Relaxed structures: amorphous Ge16Sb13Se71

A learned potential made each cell by melting and quenching, and DFT then relaxed it at 0 K.

A cell of the glass, with its volume free (Ge16Sb12Se69), relaxed in r2SCAN+rVV10:
97
Lattice="14.3647 0 0 0 14.3647 0 0 0 14.3647" pbc="T T T"
Se 10.829 0.159 0.118
Se 13.442 3.666 0.097
Se 2.904 6.317 0.085
Sb 4.334 2.89 0.62
Ge 3.486 13.775 0.65
Se 13.638 10.55 0.769
Se 14.308 14.251 1.131
Se 8.049 2.35 1.21
Se 4.006 11.596 1.346
Ge 6.287 12.144 1.545
Se 2.599 4.603 1.642
Se 7.553 10.156 1.735
Se 9.707 13.252 1.718
Se 10.995 5.227 1.842
Sb 0.066 2.344 2.135
Se 3.297 1.116 2.275
Se 12.634 6.702 2.57
Ge 8.255 0.528 2.725
Sb 12.836 12.135 2.703
Se 12.076 1.607 3.053
Se 9.054 5.71 3.145
Ge 8.06 3.578 3.253
Se 6.394 13.581 3.433
Se 0.973 11.966 3.524
Se 5.795 4.272 3.572
Se 14.324 5.543 3.774
Se 4.041 7.783 3.912
Se 11.766 10.187 4.075
Se 0.724 9.854 4.584
Se 8.802 1.826 4.693
Ge 2.969 9.477 5.196
Ge 12.491 2.277 5.285
Se 4.414 11.373 5.305
Se 9.082 12.578 5.379
Se 0.492 2.484 5.56
Se 6.334 10.057 5.744
Ge 5.394 3.649 5.832
Se 11.352 4.269 5.865
Ge 13.256 5.675 5.909
Ge 11.153 11.612 5.88
Se 5.401 1.299 6.04
Se 12.916 13.272 5.961
Ge 4.309 6.853 6.082
Se 3.345 4.709 6.306
Se 12.439 7.848 6.368
Se 6.616 6.878 6.742
Se 2.231 13.726 6.812
Se 11.688 0.711 6.907
Se 7.001 4.591 7.313
Se 2.885 8.326 7.298
Sb 7.579 11.798 7.424
Sb 0.605 1.133 7.837
Se 0.293 5.408 7.813
Ge 3.971 0.697 7.866
Se 9.01 9.648 7.86
Se 11.154 10.579 8.032
Se 0.397 10.68 8.203
Ge 13.343 7.296 8.496
Se 2.633 2.405 8.822
Se 9.729 3.233 8.914
Sb 2.836 11.38 8.908
Sb 7.882 1.143 8.981
Se 9.464 13.495 9.178
Se 5.196 13.973 9.496
Se 11.658 6.25 9.848
Se 14.2 9.075 9.824
Se 14.273 13.845 10.17
Se 7.69 6.425 10.453
Se 2.095 13.421 10.548
Se 14.044 3.482 10.684
Se 3.667 6.168 10.65
Sb 5.212 9.067 10.801
Sb 5.795 4.607 10.863
Se 6.516 11.387 10.932
Se 10.778 8.064 10.973
Ge 9.726 2.876 11.2
Se 2.892 10.144 11.195
Se 11.495 1.206 11.332
Se 7.702 1.687 11.576
Se 12.072 11.972 11.616
Se 0.172 5.517 11.702
Se 8.397 10.385 11.915
Sb 9.961 13.489 12.069
Ge 2.433 5.135 12.417
Se 2.987 2.835 12.639
Sb 13.812 1.828 12.724
Ge 8.334 5.931 12.672
Se 10.256 4.506 12.82
Se 12.355 8.252 12.778
Se 4.987 0.01 13.261
Se 6.339 4.885 13.412
Se 5.247 8.696 13.373
Sb 11.509 10.499 13.719
Se 1.48 13.735 13.786
Ge 7.437 9.313 13.859
Se 7.058 13.536 14.12
Se 8.994 7.569 14.255

A cell of the glass, with its volume free (Ge16Sb14Se73), relaxed in r2SCAN+rVV10:
103
Lattice="14.6072 0 0 0 14.6072 0 0 0 14.6072" pbc="T T T"
Se 3.833 1.02 0.379
Se 7.093 9.599 0.378
Ge 8.204 11.685 0.471
Ge 7.223 0.69 0.615
Se 13.094 1.05 0.64
Sb 3.508 7.933 0.943
Se 6.434 13.113 1.112
Se 1.105 8.915 1.176
Se 9.453 1.028 1.328
Se 2.844 5.427 1.289
Se 5.568 2.115 1.566
Se 13.843 11.815 1.617
Se 3.267 11.982 1.612
Se 6.682 6.063 1.84
Se 12.409 4.395 1.863
Se 10.108 11.644 1.9
Sb 8.541 7.973 1.975
Se 12.04 8.634 1.975
Ge 13.589 14.068 2.294
Sb 14.19 7.414 2.751
Ge 9.882 13.817 2.857
Se 14.287 3.59 3.012
Sb 5.026 10.969 3.333
Sb 1.311 11.833 3.27
Se 0.969 14.465 3.473
Ge 3.443 5.257 3.556
Se 5.645 6.198 3.983
Se 11.908 14.314 3.961
Se 3.265 3.018 4.227
Se 10.156 6.02 4.187
Se 3.363 9.098 4.217
Se 8.339 13.355 4.579
Sb 8.261 4.145 4.765
Se 12.442 10.498 4.836
Se 14.559 4.817 4.995
Se 1.81 6.401 4.956
Se 14.046 8.818 5.005
Se 7.086 9.264 5.062
Se 10.222 9.688 5.137
Se 10.057 2.32 5.394
Se 6.295 1.899 5.532
Se 4.295 12.249 5.556
Ge 8.339 0.78 5.825
Ge 3.854 10.048 6.313
Se 2.708 0.678 6.475
Ge 10.067 6.392 6.511
Se 0.26 12.522 6.561
Sb 2.384 3.267 6.722
Se 13.615 1.582 7.119
Se 8.061 5.269 7.117
Se 6.098 9.267 7.111
Se 11.945 5.14 7.292
Se 10.129 8.681 7.252
Sb 11.603 12.705 7.371
Ge 0.735 0.02 7.589
Se 5.259 6.992 7.745
Se 2.184 9.449 7.887
Se 8.293 14.439 8.027
Sb 5.427 1.35 8.051
Se 4.466 3.75 8.216
Se 13.713 11.552 8.383
Se 12.13 0.392 8.517
Ge 3.371 7.684 9.022
Se 13.509 8.262 8.964
Se 7.699 1.829 9.196
Se 4.629 11.792 9.194
Ge 12.237 6.32 9.319
Se 1.978 5.947 9.544
Se 10.1 12.365 9.485
Se 10.759 2.987 9.611
Se 0.927 14.183 9.921
Se 10.07 6.849 10.207
Se 2.041 1.589 10.379
Se 11.213 10.462 10.388
Se 7.2 4.75 10.494
Se 7.408 9.868 10.542
Se 4.161 0.635 10.868
Ge 9.576 4.606 10.889
Se 13.465 5.091 10.894
Se 1.261 10.804 10.925
Sb 6.605 12.291 10.972
Sb 0.136 7.389 11.086
Ge 3.596 10.865 11.078
Se 4.346 8.477 11.289
Sb 10.924 1.642 11.837
Se 13.51 1.932 11.901
Sb 9.465 9.823 12.188
Se 12.896 12.616 12.616
Se 4.393 4.101 12.657
Se 6.513 4.979 12.772
Se 12.621 8.733 12.781
Se 7.106 1.102 12.859
Ge 4.807 1.742 12.9
Se 4.774 11.857 12.86
Se 9.02 12.347 12.946
Se 2.662 8.084 13.03
Se 10.071 3.808 13.065
Ge 13.928 0.038 13.264
Sb 0.51 11.508 13.441
Se 1.569 13.945 13.409
Se 13.272 5.447 14.538
Se 9.592 6.682 14.569
Ge 11.907 7.418 14.567

A cell of the glass, with its volume free (Ge16Sb12Se69), relaxed in r2SCAN+rVV10:
97
Lattice="14.5202 0 0 0 14.5202 0 0 0 14.5202" pbc="T T T"
Ge 13.926 9.205 0.023
Se 7.438 10.398 0.109
Se 2.646 11.786 0.078
Se 13.055 3.353 0.206
Se 4.147 6.068 0.444
Se 7.664 5.143 0.466
Se 9.951 5.396 0.497
Sb 0.425 12.995 0.685
Ge 3.704 0.551 0.805
Se 6.968 1.891 1.05
Sb 5.013 8.431 0.956
Sb 10.274 7.951 1.277
Se 4.764 2.612 1.374
Se 11.852 12.911 1.5
Sb 0.741 3.675 1.63
Se 0.44 6.308 1.56
Se 1.623 0.611 1.884
Se 4.844 13.318 1.949
Se 10.979 1.581 2.103
Se 8.59 13.236 2.131
Ge 2.652 6.504 2.249
Se 14.21 9.977 2.293
Se 7.076 7.778 2.432
Se 11.992 10.743 2.423
Se 7.578 10.127 2.479
Ge 6.717 0.106 2.554
Se 3.143 8.735 2.857
Se 11.518 7.195 3.473
Sb 10.687 3.63 3.735
Se 8.089 4.139 3.804
Sb 11.105 14.125 3.789
Se 3.315 4.875 3.857
Se 14.232 3.452 4.094
Se 13.696 14.156 4.322
Se 6.511 0.575 4.893
Ge 1.299 4.894 5.137
Ge 10.596 8.32 5.296
Ge 7.971 2.389 5.354
Se 0.397 7.088 5.401
Se 8.322 8.915 5.607
Se 10.313 1.896 5.698
Se 1.143 10.536 5.727
Sb 2.549 8.396 6.025
Se 11.696 10.262 6.103
Se 4.914 11.583 6.076
Se 2.142 14.279 6.313
Ge 14.283 14.301 6.602
Ge 2.693 12.019 6.764
Se 8.586 12.562 6.855
Se 10.655 4.856 6.977
Se 2.451 4.132 7.11
Se 11.321 7.073 7.233
Se 13.652 1.963 7.325
Se 8.294 5.245 7.357
Se 7.44 3.111 7.612
Sb 9.547 10.251 7.598
Se 13.428 12.547 7.95
Se 5.504 8.39 8.406
Sb 5.393 11.074 8.627
Se 1.987 7.836 8.747
Se 10.624 0.837 8.92
Ge 9.14 13.538 8.945
Se 1.177 4.625 9.016
Se 2.898 11.593 9.09
Se 14.395 8.713 9.296
Ge 0.223 2.454 9.366
Se 5.121 4.741 9.573
Se 7.048 14.35 9.654
Se 1.784 0.773 9.938
Sb 12.975 6.586 9.983
Sb 12.323 13.735 10.037
Ge 4.019 8.212 10.226
Se 10.372 11.955 10.242
Se 9.377 7.717 10.341
Se 4.962 2.768 10.763
Se 11.507 8.579 10.849
Se 12.963 2.674 10.951
Se 4.071 6.098 11.274
Se 4.322 9.916 11.763
Ge 7.609 0.517 11.889
Se 14.49 6.124 12.029
Se 6.919 2.772 12.139
Ge 1.725 1.024 12.333
Se 8.271 8.149 12.429
Sb 1.62 10.824 12.423
Ge 14.121 3.877 12.671
Se 3.85 0.213 12.922
Se 9.778 0.489 12.938
Se 1.895 3.317 12.923
Se 6.904 6.368 13.001
Se 14.36 14.327 12.996
Se 6.63 13.279 13.172
Se 13.415 11.119 13.273
Se 1.482 8.523 13.597
Se 9.566 11.03 13.869
Ge 8.748 13.253 14.217
Se 12.341 7.452 14.317

A cell of the glass, with its volume free (Ge16Sb14Se73), relaxed in r2SCAN+rVV10:
103
Lattice="14.7005 0 0 0 14.7005 0 0 0 14.7005" pbc="T T T"
Sb 6.37 13.345 0.272
Ge 10.907 1.246 0.405
Se 8.677 2.128 0.568
Se 12.244 3.233 0.598
Ge 0.117 8.836 0.767
Se 8.122 8.635 0.936
Se 0.899 6.619 0.952
Se 4.416 8.275 1.402
Se 4.068 12.923 1.435
Se 5.45 1.51 1.578
Se 0.504 13.414 1.638
Se 11.656 14.179 1.738
Se 13.998 2.58 2.04
Sb 6.535 6.817 1.959
Ge 2.763 6.907 2.385
Se 11.317 6.917 2.405
Ge 7.611 1.54 2.598
Se 8.415 10.277 2.623
Se 3.587 4.703 2.725
Se 13.82 9.775 2.705
Ge 4.202 0.016 2.998
Se 9.539 5.575 3.229
Se 6.268 10.942 3.242
Ge 0.443 11.669 3.259
Sb 12.905 0.812 3.586
Se 8.35 14.249 3.583
Se 2.193 1.119 3.709
Se 10.989 2.439 4.14
Se 2.625 11.333 4.083
Se 7.449 3.302 4.235
Se 12.739 6.499 4.212
Se 1.7 7.729 4.347
Se 0.608 3.929 4.948
Sb 8.958 7.48 4.943
Ge 2.867 4.636 5.017
Se 5.73 9.635 5.139
Ge 9.61 0.827 5.196
Se 13.981 12.375 5.209
Se 5.087 14.409 5.2
Ge 3.377 1.267 5.8
Se 3.246 6.826 5.847
Se 11.528 7.767 5.803
Se 7.949 2.175 6.238
Se 4.34 3.372 6.339
Se 7.454 5.951 6.385
Sb 1.619 12.211 6.352
Se 10.67 13.984 6.551
Sb 8.509 11.357 6.759
Se 5.916 11.269 6.855
Se 12.118 4.029 7.227
Se 1.443 9.788 7.378
Sb 0.001 4.051 7.517
Se 1.936 0.799 7.622
Se 14.672 6.651 7.67
Se 9.127 9.099 7.923
Sb 12.274 0.896 8.371
Sb 12.186 6.39 8.418
Se 4.921 8.877 8.382
Sb 7.137 7.473 8.511
Se 12.495 9.591 8.703
Se 8.763 12.874 8.873
Se 3.96 6.751 9.03
Ge 0.012 10.443 9.101
Se 4.341 13.366 9.1
Se 5.682 1.499 9.247
Se 14.686 12.844 9.232
Se 6.44 3.748 9.267
Se 10.013 1.45 9.518
Se 12.379 13.263 9.597
Se 2.5 4.016 9.909
Se 9.513 5.955 9.906
Sb 3.126 1.397 9.985
Se 13.4 2.264 10.62
Se 7.943 11.567 10.654
Se 11.556 9.804 10.847
Se 13.224 6.121 10.873
Se 0.791 9.473 11.107
Sb 5.634 12.652 11.063
Ge 4.745 6.477 11.258
Ge 11.224 1.976 11.482
Se 5.929 4.294 11.486
Ge 11.083 5.845 11.692
Se 0.248 0.334 11.844
Se 6.417 8.091 11.823
Ge 2.262 4.278 12.273
Ge 13.485 9.874 12.283
Sb 7.987 6.112 12.435
Se 4.391 10.972 12.526
Se 5.937 14.585 12.706
Se 10.402 3.803 12.781
Se 3.069 6.429 12.911
Se 2.024 13.53 12.863
Se 10.949 0.157 12.974
Se 3.489 2.438 13.149
Se 0.189 4.002 13.328
Se 13.208 11.968 13.344
Se 10.144 7.251 13.396
Se 13.148 8.178 13.894
Sb 1.106 1.592 13.958
Se 6.21 10.864 14.004
Ge 0.674 12.215 14.279
Se 6.764 5.221 14.62
Se 1.866 10.179 14.631

A cell of the glass, with its volume free (Ge16Sb12Se69), relaxed in r2SCAN+rVV10:
97
Lattice="14.3458 0 0 0 14.3458 0 0 0 14.3458" pbc="T T T"
Se 0.643 12.236 0.331
Sb 3.615 3.221 0.386
Se 1.418 4.532 0.82
Se 1.297 8.236 0.855
Se 12.971 13.224 1.036
Se 8.822 9.746 1.138
Se 10.172 6.456 1.219
Se 5.085 9.164 1.324
Se 5.101 5.133 1.452
Sb 6.707 11.224 1.454
Sb 7.642 7.509 1.606
Se 12.365 9.673 1.726
Ge 0.321 10.251 1.673
Se 3.856 13.223 2.049
Sb 8.907 3.618 2.171
Se 11.028 2.054 2.414
Se 9.879 12.807 2.517
Se 7.012 1.79 2.726
Se 3.601 2.32 3.4
Ge 11.27 11.012 3.396
Ge 4.206 4.652 3.594
Se 0.445 14.316 3.555
Se 1.465 10.499 3.739
Ge 2.225 12.738 3.696
Se 14.27 3.65 4.09
Se 2.671 6.385 4.093
Se 6.542 11.044 4.066
Sb 5.447 13.382 4.158
Ge 1.464 1.926 4.433
Ge 10.422 1.341 4.588
Se 9.969 9.461 4.639
Se 9.245 13.589 4.633
Se 11.93 6.331 4.682
Ge 6.958 2.696 4.909
Se 6.096 4.906 5.044
Se 12.639 11.898 5.082
Se 13.51 7.997 5.181
Se 9.157 3.043 5.716
Se 3.427 12.77 5.729
Sb 1.017 5.307 5.837
Se 12.349 1.424 6.007
Se 6.725 8.238 6.201
Sb 11.875 9.758 6.378
Se 5.753 1.325 6.47
Sb 3.333 9.252 6.618
Se 2.941 3.738 6.735
Se 1.737 1.736 6.788
Se 11.543 5.416 6.802
Se 1.023 10.391 7.059
Se 8.527 11.015 7.544
Sb 7.845 6.387 7.821
Se 9.026 0.241 7.98
Ge 11.436 0.548 8.018
Se 2.671 7.102 8.017
Se 10.388 7.12 7.957
Ge 6.644 9.606 8.124
Se 4.519 10.576 8.517
Ge 6.039 2.409 8.571
Se 0.158 13.659 8.654
Se 12.286 12.817 8.864
Se 5.306 4.625 9.026
Se 9.08 12.561 9.237
Se 0.676 10.198 9.4
Se 8.231 2.661 9.506
Ge 1.128 7.868 9.648
Se 4.665 0.803 9.733
Se 12.029 2.161 9.682
Se 13.47 6.558 9.714
Se 7.249 8.007 9.778
Se 1.434 2.798 9.915
Ge 14.114 1.112 10.172
Se 7.281 4.709 10.469
Se 5.716 12.118 11.11
Ge 3.289 2.09 11.261
Se 2.244 7.225 11.684
Se 10.399 7.935 11.723
Ge 12.72 7.437 11.819
Sb 6.921 14.343 11.787
Se 4.117 4.053 12.24
Se 13.602 9.645 12.219
Se 6.877 10.563 12.446
Se 14.126 0.497 12.461
Se 9.796 4.088 12.611
Se 2.963 10.809 12.749
Sb 0.524 4.438 12.757
Se 10.418 14.008 12.837
Se 3.017 0.385 12.918
Ge 1.416 9.032 12.987
Sb 4.868 8.994 13.05
Se 13.076 2.486 13.139
Ge 9.534 6.375 13.3
Se 7.207 6.859 13.438
Se 12.972 5.983 13.65
Se 5.277 0.601 13.72
Se 11.489 12.189 13.818
Se 8.306 13.637 13.885
Se 8.191 3.14 14.023

A cell of the glass, with its volume free (Ge16Sb14Se73), relaxed in r2SCAN+rVV10:
103
Lattice="14.6069 0 0 0 14.6069 0 0 0 14.6069" pbc="T T T"
Ge 12.881 0.351 0.049
Se 14.441 13.12 0.24
Ge 9.157 10.565 0.335
Se 8.878 8.175 0.45
Ge 1.356 7.537 0.547
Se 0.454 5.301 0.566
Ge 6.094 12.452 0.944
Se 10.743 0.078 1.061
Se 13.9 2.163 1.149
Se 2.247 10.954 1.19
Ge 11.226 12.418 1.528
Ge 12.608 7.126 1.625
Se 3.546 7.508 1.552
Sb 1.748 1.059 1.728
Se 14.322 8.824 1.725
Se 7.59 14.077 1.855
Se 8.697 2.705 2.127
Se 2.715 3.502 2.221
Se 10.467 8.078 2.173
Sb 6.048 1.473 2.337
Se 5.901 10.463 2.344
Se 9.384 11.369 2.584
Se 13.309 12.526 2.705
Se 4.107 14.061 2.919
Sb 3.477 9.754 3.044
Se 12.658 5.704 3.546
Se 6.773 7.075 3.5
Sb 10.003 5.452 3.704
Sb 13.089 0.338 3.862
Se 1.059 0.252 4.064
Ge 8.853 2.03 4.349
Ge 2.243 4.024 4.49
Sb 5.454 5.067 4.615
Se 6.55 1.777 4.918
Se 3.073 6.216 4.918
Se 9.778 14.51 5.019
Se 4.685 13.833 5.242
Se 0.041 3.877 5.327
Se 13.377 10.051 5.349
Sb 14.564 7.678 5.5
Se 10.007 3.646 5.638
Se 10.077 7.268 5.605
Ge 7.731 7.381 5.658
Se 3.529 2.616 5.885
Se 3.644 11.951 6.083
Se 13.131 13.954 6.307
Se 7.259 9.592 6.413
Se 5.001 9.122 6.848
Se 1.453 12.76 6.83
Se 6.621 5.653 6.854
Se 1.827 8.924 6.92
Sb 11.158 0.891 7.002
Ge 0.22 10.658 7.098
Sb 1.191 2.391 7.166
Se 10.375 10.665 7.364
Se 13.24 6.894 7.646
Se 7.156 12.791 7.616
Se 7.449 1.947 8.246
Ge 9.278 12.338 8.652
Se 13.121 3.187 8.755
Se 2.13 4.155 8.829
Se 4.11 0.083 8.91
Se 8.252 7.651 9.108
Ge 6.487 14.5 9.065
Se 0.406 7.335 9.184
Se 13.891 11.14 9.199
Se 10.504 14.235 9.198
Se 14.507 0.323 9.341
Ge 9.827 9.431 9.346
Se 4.039 6.946 9.513
Sb 5.371 9.172 9.493
Sb 1.35 12.718 9.662
Se 10.111 5.05 9.816
Se 6.941 3.36 10.049
Ge 0.183 4.011 10.153
Se 3.041 10.262 10.259
Se 11.738 8.509 10.379
Se 8.928 11.172 10.691
Se 3.626 1.483 10.899
Se 11.003 3.155 10.928
Se 14.215 6.158 11.03
Se 7.072 14.32 11.358
Ge 5.895 1.749 11.542
Ge 14.383 0.699 11.646
Sb 5.175 5.903 11.581
Sb 8.789 6.478 11.572
Se 3.933 11.572 12.154
Se 0.423 2.899 12.279
Se 12.169 0.41 12.4
Se 10.548 8.267 12.39
Se 9.307 2.813 12.599
Se 1.108 13.626 12.647
Se 6.065 8.037 12.661
Se 3.05 5.377 13.007
Se 1.868 8.343 12.956
Se 3.411 2.993 13.314
Se 5.789 2.823 13.639
Se 9.226 4.785 13.736
Se 7.38 11.481 13.723
Sb 3.898 9.647 14.013
Se 12.946 5.885 14.25
Se 11.348 11.109 14.16
Se 4.37 13.401 14.337
